Relaxed structures from a DFT study of P on Si's site next to interstitial H in SiC (P63mc)

They can include metastable forms and reference structures, such as a clean host or a free molecule. Learned potentials proposed many of the starting structures, and made any amorphous part.

A periodic cell (C80HPSi79), relaxed in HSE06:
161
Lattice="-6.1558 10.6622 0 7.6948 -2.6655 -10.0772 -12.3116 -5.3311 0" pbc="T T T"
Si -7.673 -2.678 -10.06
Si -1.542 -2.669 -10.068
Si -9.228 -0.004 -10.073
Si -0.001 -0.002 -10.076
Si -10.769 2.668 -10.068
Si 1.547 2.663 -10.074
Si 0.005 5.331 -10.076
C -6.197 -5.327 -8.218
C -3.052 -5.345 -8.217
C -7.599 -2.721 -8.152
C -1.558 -2.674 -8.182
C 1.535 -2.667 -8.188
C 4.619 -2.666 -8.19
C -4.643 -2.632 -8.217
C -9.219 -0.014 -8.185
C -6.158 0.01 -8.19
C -3.079 -0.001 -8.19
C -0.005 -0.003 -8.187
C 3.066 -0.003 -8.189
C -10.771 2.68 -8.182
C -7.692 2.664 -8.19
C -4.614 2.666 -8.189
C -1.531 2.665 -8.189
C 1.562 2.661 -8.185
C -6.15 5.331 -8.189
C -3.073 5.331 -8.189
C 0.007 5.332 -8.187
Si -0.011 -3.554 -7.558
Si -7.672 -0.91 -7.554
Si -4.626 -0.865 -7.561
Si -1.544 -0.898 -7.557
Si 1.531 -0.891 -7.557
Si 4.592 -0.893 -7.562
Si -9.233 1.778 -7.558
Si -6.157 1.782 -7.559
Si -3.074 1.778 -7.559
Si 0.01 1.774 -7.558
Si 3.109 1.768 -7.553
Si -7.688 4.44 -7.564
Si -4.614 4.444 -7.559
Si -1.533 4.444 -7.559
Si 1.547 4.44 -7.558
Si -3.08 7.108 -7.559
Si 0.009 7.114 -7.558
Si -4.611 -6.169 -7.544
P -5.987 -3.652 -7.499
Si -3.123 -3.584 -7.543
H -4.705 -4.392 -6.938
C -7.699 -6.22 -5.668
C -9.239 -3.556 -5.661
C -6.179 -3.541 -5.676
C -10.771 -0.889 -5.663
C -7.695 -0.883 -5.66
C -4.619 -0.884 -5.666
C -1.539 -0.887 -5.662
C 1.537 -0.89 -5.662
C -12.312 1.776 -5.663
C -9.233 1.778 -5.663
C -6.157 1.778 -5.664
C -3.078 1.778 -5.664
C 0 1.777 -5.663
C -7.694 4.444 -5.665
C -4.617 4.443 -5.664
C -1.538 4.442 -5.664
C -6.154 7.108 -5.661
C -3.078 7.108 -5.664
C -3.067 -3.545 -5.648
C -10.774 4.43 -5.649
Si -6.157 -5.344 -5.035
Si -7.718 -2.652 -5.039
Si -4.606 -2.657 -5.034
Si -1.532 -2.661 -5.032
Si -9.235 0.004 -5.041
Si -6.157 0.004 -5.037
Si -3.077 0.002 -5.04
Si -0.001 0 -5.04
Si 3.075 -0.001 -5.038
Si -10.773 2.658 -5.035
Si -7.695 2.668 -5.04
Si -4.618 2.666 -5.042
Si -1.539 2.665 -5.042
Si 1.535 2.666 -5.041
Si -9.233 5.332 -5.035
Si -6.155 5.332 -5.039
Si -3.078 5.331 -5.043
Si 0 5.331 -5.042
Si -4.617 7.995 -5.037
Si -1.539 7.995 -5.042
C -9.234 -5.332 -3.15
C -10.773 -2.666 -3.152
C -7.694 -2.665 -3.153
C -4.621 -2.665 -3.15
C -12.312 0 -3.152
C -9.234 0.001 -3.152
C -3.079 0 -3.15
C 0 -0.001 -3.151
C -13.851 2.668 -3.154
C -4.618 2.665 -3.153
C -1.54 2.665 -3.152
C -12.314 5.336 -3.151
C -3.078 5.331 -3.156
C -6.156 0.001 -3.149
C -10.772 2.663 -3.145
C -7.695 2.666 -3.15
C -9.231 5.331 -3.146
C -6.153 5.331 -3.146
C -7.691 7.998 -3.143
C -4.615 7.994 -3.146
Si -10.774 -4.444 -2.521
Si -7.698 -4.441 -2.518
Si -12.312 -1.777 -2.524
Si -9.234 -1.775 -2.521
Si -6.158 -1.774 -2.518
Si -3.076 -1.777 -2.518
Si -13.853 0.89 -2.527
Si -10.772 0.887 -2.518
Si -7.697 0.889 -2.517
Si -4.617 0.889 -2.519
Si -1.538 0.887 -2.521
Si -15.389 3.554 -2.519
Si -12.312 3.553 -2.52
Si -9.233 3.553 -2.517
Si -6.157 3.554 -2.519
Si -3.081 3.556 -2.527
Si -10.771 6.219 -2.519
Si -7.691 6.22 -2.515
Si -4.611 6.217 -2.512
Si -6.153 8.885 -2.513
C -10.772 -4.445 -0.63
C -12.314 -1.776 -0.627
C -9.231 -1.775 -0.631
C -6.155 -1.777 -0.624
C -13.854 0.893 -0.636
C -10.773 0.888 -0.623
C -7.698 0.887 -0.622
C -4.617 0.888 -0.624
C -1.538 0.887 -0.624
C -15.388 3.555 -0.625
C -12.311 3.556 -0.626
C -9.233 3.554 -0.623
C -6.157 3.552 -0.624
C -3.084 3.555 -0.636
C -13.85 6.221 -0.625
C -10.77 6.22 -0.624
C -7.688 6.219 -0.62
C -4.602 6.212 -0.609
C -9.232 8.884 -0.624
C -6.15 8.885 -0.618
Si -10.766 -2.669 -0.01
Si -7.695 -2.664 0
Si -12.321 0.009 -0.026
Si -6.158 0 0.001
Si -3.078 -0.001 -0.001
Si -13.851 2.668 -0.003
Si -10.773 2.666 -0.002
Si -4.62 2.665 -0.003
Si -1.551 2.668 -0.027
Si -15.39 5.332 -0.001
Si -12.31 5.333 -0.001
Si -9.229 5.331 0
Si -10.771 7.997 -0.001

A periodic cell (C80HPSi79, charge +1, net moment 1 μB), relaxed in HSE06:
161
Lattice="-6.1558 10.6622 0 7.6948 -2.6655 -10.0772 -12.3116 -5.3311 0" pbc="T T T"
Si -6.156 0 -10.075
Si -3.077 -0.001 -10.07
Si 0.002 -0.001 -10.073
Si -4.618 2.667 -10.07
Si -1.536 2.667 -10.069
Si 1.543 2.666 -10.073
Si -3.08 5.332 -10.074
P -4.617 -6.219 -8.22
C -6.154 -5.332 -8.241
C -3.08 -5.333 -8.239
C -7.688 -2.676 -8.192
C -4.618 -2.67 -8.189
C -1.545 -2.68 -8.187
C 1.538 -2.667 -8.19
C 4.619 -2.664 -8.194
C -9.24 0.01 -8.192
C -6.159 -0.001 -8.187
C -3.078 -0.002 -8.184
C 0.004 -0.004 -8.186
C 3.094 -0.001 -8.193
C -10.773 2.668 -8.241
C -7.7 2.666 -8.188
C -4.62 2.667 -8.184
C -1.536 2.67 -8.184
C 1.543 2.666 -8.186
C -6.172 5.332 -8.187
C -3.082 5.334 -8.187
C 0.007 5.347 -8.189
Si -0.001 -3.555 -7.553
Si -7.695 -0.889 -7.558
Si -4.618 -0.885 -7.555
Si -1.539 -0.892 -7.557
Si 1.544 -0.891 -7.559
Si 4.614 -0.904 -7.551
Si -6.154 1.774 -7.554
Si -3.077 1.779 -7.556
Si 0.002 1.776 -7.558
Si 3.08 1.776 -7.558
Si -4.622 4.443 -7.555
Si -1.539 4.448 -7.558
Si 1.539 4.444 -7.558
Si -3.082 7.108 -7.557
Si -6.146 -3.543 -7.548
Si -3.089 -3.544 -7.547
Si -9.22 1.78 -7.548
Si -7.692 4.428 -7.546
Si -0.015 7.115 -7.549
H -10.768 4.444 -6.473
C -7.683 -6.217 -5.662
C -9.232 -3.555 -5.666
C -6.154 -3.564 -5.659
C -3.081 -3.564 -5.658
C -10.773 -0.887 -5.666
C -7.697 -0.89 -5.665
C -4.621 -0.893 -5.663
C -1.54 -0.892 -5.665
C 1.544 -0.889 -5.667
C -12.304 1.786 -5.661
C -9.241 1.784 -5.659
C -6.161 1.777 -5.662
C -3.081 1.776 -5.665
C 0 1.776 -5.667
C -7.703 4.446 -5.656
C -4.619 4.444 -5.663
C -1.538 4.446 -5.666
C -6.154 7.108 -5.662
C -3.073 7.112 -5.665
C -10.771 4.443 -5.385
Si -6.184 -5.314 -4.968
Si -7.697 -2.666 -5.04
Si -4.618 -2.667 -5.032
Si -1.536 -2.666 -5.04
Si -9.236 -0.002 -5.04
Si -6.158 -0.001 -5.038
Si -3.081 -0.002 -5.046
Si 0.001 -0.002 -5.05
Si 3.079 0.001 -5.044
Si -10.772 2.633 -4.968
Si -13.849 2.667 -5.034
Si -7.696 2.666 -5.03
Si -4.62 2.665 -5.042
Si -1.541 2.666 -5.05
Si 1.539 2.665 -5.049
Si -9.204 5.348 -4.965
Si -6.153 5.334 -5.035
Si -3.078 5.334 -5.044
Si 0.001 5.332 -5.044
Si -4.613 7.997 -5.042
C -9.229 -5.333 -3.157
C -10.77 -2.664 -3.161
C -7.692 -2.667 -3.153
C -12.311 0.005 -3.157
C -9.234 0.004 -3.153
C -6.158 -0.001 -3.15
C -3.084 -0.004 -3.16
C 0 -0.003 -3.162
C -4.622 2.665 -3.156
C -1.542 2.667 -3.162
C -3.077 5.335 -3.157
C -7.697 7.994 -3.152
C -4.613 7.995 -3.155
C -4.618 -2.668 -3.146
C -10.772 2.649 -3.101
C -13.848 2.667 -3.147
C -7.697 2.667 -3.144
C -12.326 5.34 -3.101
C -9.218 5.34 -3.099
C -6.155 5.332 -3.145
Si -10.768 -4.446 -2.548
Si -7.704 -4.436 -2.5
Si -12.313 -1.771 -2.548
Si -9.226 -1.772 -2.538
Si -6.156 -1.777 -2.518
Si -3.078 -1.778 -2.522
Si -13.85 0.889 -2.522
Si -10.772 0.877 -2.5
Si -7.695 0.889 -2.517
Si -4.619 0.888 -2.525
Si -1.547 0.884 -2.549
Si -15.389 3.554 -2.522
Si -12.315 3.552 -2.496
Si -9.229 3.552 -2.495
Si -6.156 3.555 -2.517
Si -3.086 3.558 -2.54
Si -10.772 6.224 -2.495
Si -7.683 6.226 -2.495
Si -4.614 6.22 -2.521
Si -6.155 8.878 -2.539
C -10.763 -4.449 -0.655
C -12.312 -1.766 -0.655
C -1.551 0.882 -0.656
C -9.22 -1.769 -0.646
C -6.157 -1.778 -0.622
C -13.85 0.889 -0.626
C -10.772 0.882 -0.612
C -7.696 0.889 -0.622
C -4.619 0.888 -0.628
C -15.389 3.554 -0.625
C -12.313 3.553 -0.609
C -9.232 3.554 -0.608
C -6.156 3.555 -0.622
C -3.092 3.562 -0.648
C -13.856 6.223 -0.611
C -10.773 6.221 -0.609
C -7.688 6.223 -0.608
C -4.614 6.221 -0.624
C -9.234 8.883 -0.625
C -6.155 8.87 -0.647
Si -10.759 -2.658 -0.088
Si -0.001 -0.015 -0.089
Si -1.554 2.673 -0.09
Si -7.695 -2.664 0
Si -12.313 0.004 -0.007
Si -9.232 0 -0.001
Si -6.158 -0.001 -0.002
Si -3.085 -0.003 -0.014
Si -4.619 2.664 -0.008
Si -15.387 5.328 -0.006
Si -3.077 5.333 -0.008
Si -7.695 7.999 -0.002
Si -4.615 7.996 -0.008

A periodic cell (C80HPSi79, charge +2), relaxed in HSE06:
161
Lattice="-6.1558 10.6622 0 7.6948 -2.6655 -10.0772 -12.3116 -5.3311 0" pbc="T T T"
Si -0.001 -5.314 -10.066
Si -6.161 0.001 -10.075
Si 0.003 0 -10.075
Si -7.714 2.656 -10.055
Si -4.611 2.67 -10.073
Si -1.527 2.664 -10.071
Si 1.543 2.663 -10.076
Si -3.073 5.338 -10.071
Si 3.073 5.327 -10.074
C -6.151 -5.33 -8.182
C -3.073 -5.326 -8.186
C -7.69 -2.666 -8.182
C -4.616 -2.665 -8.199
C -1.544 -2.665 -8.182
C 1.537 -2.667 -8.19
C 4.616 -2.668 -8.193
C -9.233 -0.002 -8.185
C -6.152 -0.001 -8.181
C -3.083 0 -8.185
C 0 0 -8.188
C 3.077 0 -8.191
C -10.772 2.66 -8.192
C -7.696 2.664 -8.177
C -4.615 2.668 -8.192
C -1.539 2.664 -8.187
C 1.541 2.664 -8.187
C -6.153 5.334 -8.186
C -3.076 5.331 -8.19
C -0.001 5.33 -8.191
Si -4.606 -6.229 -7.581
Si -0.001 -3.552 -7.558
Si -6.147 -3.547 -7.585
Si -3.084 -3.548 -7.576
Si -7.697 -0.888 -7.559
Si -4.616 -0.898 -7.574
Si -1.537 -0.885 -7.56
Si 1.538 -0.889 -7.56
Si 4.612 -0.892 -7.576
Si -9.236 1.772 -7.555
Si -6.152 1.777 -7.557
Si -3.077 1.778 -7.559
Si 0.002 1.776 -7.558
Si 3.077 1.775 -7.564
Si -7.69 4.445 -7.559
Si -4.613 4.445 -7.557
Si -1.538 4.442 -7.558
Si 1.537 4.441 -7.559
Si -3.08 7.108 -7.56
Si -0.002 7.105 -7.563
C -7.688 -6.213 -5.671
C -9.221 -3.557 -5.664
C -10.773 -0.889 -5.663
C -7.695 -0.891 -5.659
C -1.536 -0.888 -5.663
C 1.543 -0.889 -5.662
C -12.314 1.776 -5.666
C -9.231 1.773 -5.661
C -6.147 1.766 -5.663
C -3.086 1.763 -5.665
C 0.003 1.776 -5.663
C -10.744 4.424 -5.684
C -4.616 4.441 -5.664
C -1.542 4.438 -5.664
C -7.691 4.45 -5.665
C -6.169 7.107 -5.663
C -3.082 7.11 -5.665
C -6.096 -3.532 -5.644
C -3.13 -3.525 -5.643
C -4.617 -0.957 -5.641
Si -6.117 -5.382 -5.136
Si -7.709 -2.653 -5.04
P -4.608 -2.668 -5.042
Si -1.53 -2.65 -5.03
Si -9.241 0.001 -5.039
Si -6.169 -0.004 -5.028
Si -3.061 -0.003 -5.03
Si 0.005 0.004 -5.039
Si 3.077 0.002 -5.047
Si -10.771 2.65 -5.047
Si -7.693 2.662 -5.038
Si -4.614 2.666 -5.036
Si -1.539 2.661 -5.04
Si 1.538 2.668 -5.041
Si -9.226 5.319 -5.036
Si -6.149 5.331 -5.037
Si -3.077 5.33 -5.04
Si -0.004 5.327 -5.042
Si -4.62 7.997 -5.039
Si -1.541 7.991 -5.048
H -6.442 -4.276 -3.499
C -4.613 -2.67 -3.215
C -12.314 0.007 -3.152
C -9.239 0.011 -3.151
C -3.079 0.002 -3.151
C -0.006 -0.001 -3.15
C -13.859 2.679 -3.156
C -10.786 2.695 -3.155
C -7.694 2.664 -3.151
C -1.541 2.667 -3.151
C -9.206 5.325 -3.154
C -6.147 5.329 -3.15
C -3.076 5.335 -3.151
C -12.266 5.37 -3.188
C -7.693 7.996 -3.15
C -9.253 -5.34 -3.15
C -10.776 -2.664 -3.15
C -7.705 -2.674 -3.141
C -6.158 -0.003 -3.149
C -4.617 2.665 -3.15
C -4.621 7.994 -3.15
Si -10.798 -4.437 -2.513
Si -12.318 -1.773 -2.521
Si -9.256 -1.758 -2.513
Si -6.168 -1.764 -2.513
Si -3.057 -1.762 -2.523
Si -13.853 0.888 -2.52
Si -10.782 0.898 -2.519
Si -7.699 0.893 -2.514
Si -4.617 0.894 -2.515
Si -1.539 0.895 -2.516
Si -15.406 3.544 -2.51
Si -12.337 3.532 -2.51
Si -9.226 3.549 -2.513
Si -6.153 3.554 -2.516
Si -3.078 3.556 -2.518
Si -10.69 6.217 -2.5
Si -7.67 6.219 -2.514
Si -4.613 6.217 -2.516
Si -6.153 8.887 -2.515
Si -7.842 -4.413 -2.426
C -10.775 -4.441 -0.62
C -12.312 -1.775 -0.626
C -9.234 -1.772 -0.623
C -6.149 -1.781 -0.631
C -13.851 0.894 -0.626
C -10.775 0.896 -0.627
C -7.696 0.888 -0.622
C -4.618 0.889 -0.626
C -1.54 0.89 -0.623
C -15.393 3.554 -0.618
C -12.316 3.569 -0.634
C -9.234 3.555 -0.622
C -6.156 3.554 -0.624
C -3.077 3.556 -0.623
C -13.861 6.221 -0.594
C -10.766 6.228 -0.63
C -7.691 6.219 -0.624
C -4.615 6.219 -0.621
C -9.239 8.882 -0.637
C -6.157 8.884 -0.624
Si -10.774 -2.661 -0.002
Si -12.313 0.003 -0.015
Si -9.236 0.007 0.001
Si -6.154 0.005 0
Si -3.08 0.002 -0.005
Si -0.005 -0.003 -0.002
Si -10.771 2.669 -0.002
Si -4.617 2.667 -0.004
Si -1.54 2.668 -0.005
Si -3.078 5.331 -0.003
Si -7.694 7.994 -0.002

A periodic cell (C80HPSi79, charge +2), relaxed in HSE06:
161
Lattice="-6.1558 10.6622 0 7.6948 -2.6655 -10.0772 -12.3116 -5.3311 0" pbc="T T T"
C -6.095 -5.353 -8.189
C -3.121 -5.356 -8.188
C -7.685 -2.669 -8.202
C -4.609 -2.657 -8.201
C -1.542 -2.676 -8.196
C 1.543 -2.664 -8.195
C 4.624 -2.661 -8.193
C -9.232 0.01 -8.202
C -6.147 0.005 -8.202
C -3.068 0.006 -8.201
C 0.009 -0.001 -8.197
C 3.098 0.005 -8.197
C -10.762 2.728 -8.19
C -7.684 2.668 -8.201
C -4.608 2.67 -8.201
C -1.528 2.674 -8.199
C 1.547 2.669 -8.198
C -6.167 5.333 -8.196
C -3.076 5.336 -8.197
C 0.014 5.346 -8.198
P -4.603 -6.212 -7.642
Si 0.004 -3.552 -7.564
Si -6.14 -3.527 -7.573
Si -3.084 -3.538 -7.561
Si -7.683 -0.882 -7.572
Si -4.606 -0.874 -7.568
Si -1.534 -0.887 -7.567
Si 1.547 -0.888 -7.566
Si 4.616 -0.895 -7.566
Si -9.203 1.776 -7.573
Si -6.138 1.779 -7.568
Si -3.067 1.784 -7.567
Si 0.006 1.779 -7.567
Si 3.083 1.782 -7.568
Si -7.684 4.428 -7.561
Si -4.615 4.444 -7.566
Si -1.535 4.449 -7.567
Si 1.545 4.443 -7.568
Si -3.079 7.109 -7.565
Si -0.006 7.111 -7.567
C -10.786 4.433 -5.794
C -7.68 -6.204 -5.667
C -3.089 -3.566 -5.67
C -9.228 -3.549 -5.672
C -6.153 -3.504 -5.682
C -10.766 -0.887 -5.673
C -7.682 -0.881 -5.677
C -4.606 -0.878 -5.674
C -1.537 -0.891 -5.673
C 1.544 -0.887 -5.673
C -12.291 1.782 -5.668
C -9.189 1.754 -5.682
C -6.141 1.782 -5.673
C -3.069 1.783 -5.674
C 0.004 1.778 -5.673
H -11.75 3.883 -5.688
C -7.711 4.438 -5.67
C -4.617 4.447 -5.672
C -1.536 4.447 -5.673
C -6.153 7.108 -5.671
C -3.068 7.115 -5.671
Si 0.002 0.001 -5.051
Si -1.533 2.668 -5.05
Si -6.25 -5.195 -5.009
Si -1.53 -2.662 -5.044
Si -7.709 -2.639 -5.043
Si -4.606 -2.638 -5.036
Si -9.218 -0.026 -5.044
Si -6.144 0.007 -5.045
Si -3.068 0.009 -5.048
Si 3.065 0.009 -5.045
Si -10.702 2.518 -5.01
Si -7.666 2.661 -5.036
Si -4.603 2.67 -5.045
Si 1.539 2.665 -5.05
Si -9.201 5.35 -5.017
Si -6.149 5.336 -5.043
Si -3.075 5.334 -5.046
Si 0.001 5.316 -5.045
Si -4.613 8 -5.045
Si -1.541 7.995 -5.032
C -9.227 -5.328 -3.16
C -10.767 -2.663 -3.16
C -7.69 -2.659 -3.157
C -4.612 -2.657 -3.156
C -12.305 0.005 -3.16
C -9.226 0 -3.157
C -6.149 0.004 -3.158
C -3.072 0.004 -3.159
C 0.005 0.002 -3.161
C -13.844 2.67 -3.157
C -10.756 2.673 -3.166
C -7.685 2.666 -3.156
C -4.608 2.669 -3.156
C -1.533 2.67 -3.16
C -12.297 5.341 -3.166
C -9.242 5.327 -3.16
C -6.154 5.332 -3.158
C -3.073 5.334 -3.157
C -7.692 7.998 -3.157
C -4.612 7.999 -3.157
Si -10.77 -4.441 -2.537
Si -7.701 -4.43 -2.521
Si -12.307 -1.775 -2.537
Si -9.232 -1.776 -2.524
Si -6.151 -1.768 -2.523
Si -3.071 -1.768 -2.525
Si -13.847 0.889 -2.527
Si -10.765 0.878 -2.522
Si -7.685 0.888 -2.522
Si -4.609 0.893 -2.527
Si -1.535 0.892 -2.538
Si -15.388 3.557 -2.527
Si -12.309 3.555 -2.533
Si -9.214 3.553 -2.518
Si -6.144 3.556 -2.523
Si -3.07 3.557 -2.529
Si -10.764 6.237 -2.518
Si -7.684 6.225 -2.526
Si -4.612 6.222 -2.528
Si -6.151 8.889 -2.53
C -10.764 -4.441 -0.639
C -12.305 -1.77 -0.638
C -9.233 -1.777 -0.623
C -6.153 -1.774 -0.63
C -13.844 0.893 -0.635
C -10.766 0.895 -0.634
C -7.69 0.889 -0.63
C -4.611 0.891 -0.63
C -1.534 0.892 -0.637
C -15.383 3.557 -0.635
C -12.301 3.56 -0.644
C -9.225 3.558 -0.633
C -6.147 3.556 -0.63
C -3.067 3.556 -0.625
C -13.842 6.222 -0.634
C -10.766 6.225 -0.633
C -7.69 6.224 -0.635
C -4.612 6.222 -0.633
C -9.229 8.89 -0.631
C -6.15 8.892 -0.626
Si -10.774 -2.666 -0.041
Si -7.689 -2.663 -0.009
Si -12.306 0.01 -0.018
Si -9.228 0.004 -0.009
Si -6.151 0.003 -0.008
Si -3.076 0.002 -0.014
Si 0.006 0.009 -0.042
Si -13.842 2.671 -0.015
Si -10.763 2.673 -0.01
Si -7.686 2.667 -0.008
Si -4.61 2.667 -0.012
Si -1.527 2.667 -0.042
Si -15.378 5.331 -0.017
Si -12.301 5.335 -0.01
Si -9.226 5.336 -0.008
Si -6.15 5.333 -0.011
Si -3.072 5.337 -0.016
Si -10.769 8.002 -0.008
Si -7.692 8.001 -0.013
Si -4.609 7.998 -0.016

A periodic cell (C80HPSi79, charge +1, net moment 1 μB), relaxed in HSE06:
161
Lattice="-6.1558 10.6622 0 7.6948 -2.6655 -10.0772 -12.3116 -5.3311 0" pbc="T T T"
Si -1.54 -2.65 -10.074
Si -0.003 -5.299 -10.046
Si -7.721 2.663 -10.042
C -6.145 -5.328 -8.189
C -3.068 -5.322 -8.193
C -7.684 -2.664 -8.187
C -4.611 -2.663 -8.204
C -1.539 -2.657 -8.179
C 1.541 -2.662 -8.194
C 4.62 -2.663 -8.196
C -9.229 0.001 -8.195
C -6.147 0.002 -8.189
C -3.078 0.002 -8.189
C 0.003 0.004 -8.195
C 3.083 0.003 -8.194
C -10.771 2.659 -8.196
C -7.697 2.666 -8.17
C -4.614 2.674 -8.21
C -1.538 2.669 -8.199
C 1.545 2.668 -8.193
C -6.148 5.347 -8.174
C -3.073 5.335 -8.198
C 0.002 5.334 -8.198
Si -4.598 -6.229 -7.583
Si -6.141 -3.548 -7.582
Si -3.08 -3.545 -7.578
Si 0.005 -3.541 -7.552
Si -7.692 -0.884 -7.565
Si -4.612 -0.895 -7.578
Si -1.533 -0.879 -7.561
Si 1.543 -0.884 -7.564
Si 4.622 -0.886 -7.569
Si -9.234 1.772 -7.556
Si -6.146 1.78 -7.565
Si -3.078 1.783 -7.57
Si 0.004 1.78 -7.567
Si 3.083 1.779 -7.564
Si -7.686 4.449 -7.56
Si -4.608 4.447 -7.563
Si -1.535 4.445 -7.565
Si 1.542 4.446 -7.566
Si -3.075 7.113 -7.563
Si 0.001 7.109 -7.564
C -7.673 -6.202 -5.67
C -9.216 -3.55 -5.667
C -10.768 -0.883 -5.673
C -7.689 -0.888 -5.671
C -1.533 -0.883 -5.666
C 1.545 -0.883 -5.67
C -12.307 1.779 -5.669
C -9.221 1.771 -5.668
C -6.138 1.768 -5.669
C -3.082 1.767 -5.673
C 0.004 1.779 -5.673
C -10.729 4.422 -5.703
C -4.607 4.444 -5.669
C -1.536 4.442 -5.671
C -7.679 4.452 -5.669
C -6.162 7.114 -5.661
C -3.074 7.117 -5.668
C -6.089 -3.53 -5.648
C -3.125 -3.523 -5.646
C -4.612 -0.955 -5.647
Si -6.092 -5.367 -5.096
Si -9.225 -5.326 -5.049
Si -7.692 -2.652 -5.042
P -4.609 -2.668 -5.043
Si -1.527 -2.647 -5.032
Si -9.233 0 -5.041
Si -6.165 -0.004 -5.033
Si -3.06 0 -5.035
Si 0.008 0.009 -5.041
Si -13.842 2.673 -5.044
Si -10.757 2.65 -5.049
Si -7.685 2.662 -5.044
Si -4.609 2.669 -5.041
Si -1.536 2.665 -5.046
Si 1.538 2.675 -5.048
Si -9.219 5.315 -5.041
Si -6.14 5.335 -5.04
Si -3.069 5.336 -5.044
Si 0.003 5.332 -5.045
Si -4.611 8.006 -5.038
C -12.089 5.212 -3.25
C -9.295 -5.35 -3.175
C -4.609 -2.671 -3.221
C -10.799 -2.645 -3.169
C -7.7 -2.602 -3.176
C -12.312 0.01 -3.155
C -9.235 0.011 -3.155
C -6.151 0.001 -3.153
C -3.084 0.003 -3.156
C -0.023 0.006 -3.154
C -10.743 2.643 -3.161
C -13.842 2.677 -3.154
C -7.678 2.663 -3.157
C -4.611 2.669 -3.155
C -1.547 2.669 -3.157
C -9.178 5.324 -3.162
C -6.132 5.333 -3.155
C -3.07 5.337 -3.155
C -7.687 7.998 -3.154
C -4.61 8.001 -3.15
H -12.97 5.757 -2.947
Si -10.81 -4.42 -2.517
Si -12.325 -1.766 -2.533
Si -9.265 -1.755 -2.515
Si -6.164 -1.769 -2.527
Si -3.057 -1.765 -2.531
Si -13.847 0.896 -2.526
Si -10.764 0.884 -2.526
Si -7.696 0.889 -2.521
Si -4.617 0.897 -2.521
Si -1.547 0.896 -2.522
Si -12.274 3.504 -2.53
Si -9.214 3.543 -2.525
Si -15.384 3.56 -2.517
Si -6.145 3.557 -2.523
Si -3.076 3.561 -2.524
Si -10.694 6.201 -2.54
Si -7.66 6.219 -2.523
Si -4.603 6.225 -2.522
Si -6.148 8.895 -2.522
Si -8.26 -4.116 -2.298
C -10.767 6.232 -0.654
C -10.788 -4.44 -0.618
C -12.313 -1.771 -0.635
C -9.235 -1.755 -0.619
C -6.15 -1.778 -0.636
C -13.848 0.896 -0.63
C -10.772 0.897 -0.629
C -7.693 0.892 -0.626
C -4.617 0.893 -0.63
C -1.544 0.893 -0.628
C -15.386 3.564 -0.621
C -12.308 3.561 -0.639
C -9.23 3.557 -0.631
C -6.151 3.558 -0.629
C -3.075 3.559 -0.628
C -13.879 6.242 -0.573
C -7.687 6.221 -0.631
C -4.61 6.223 -0.626
C -9.237 8.885 -0.642
C -6.155 8.887 -0.63
Si -10.772 -2.656 -0.009
Si -15.384 0.004 -0.006
Si -12.31 0.005 -0.02
Si -6.153 0.006 -0.007
Si -3.08 0.004 -0.008
Si -0.01 -0.002 -0.003
Si -13.846 2.672 -0.008
Si -10.77 2.672 -0.007
Si -7.689 2.67 -0.006
Si -4.614 2.671 -0.006
Si -1.537 2.671 -0.009
Si -12.311 5.34 -0.031
Si -9.226 5.334 -0.011
Si -6.148 5.333 -0.004
Si -10.769 8.001 -0.007
Si -7.691 7.997 -0.01
Si -4.615 7.999 -0.006
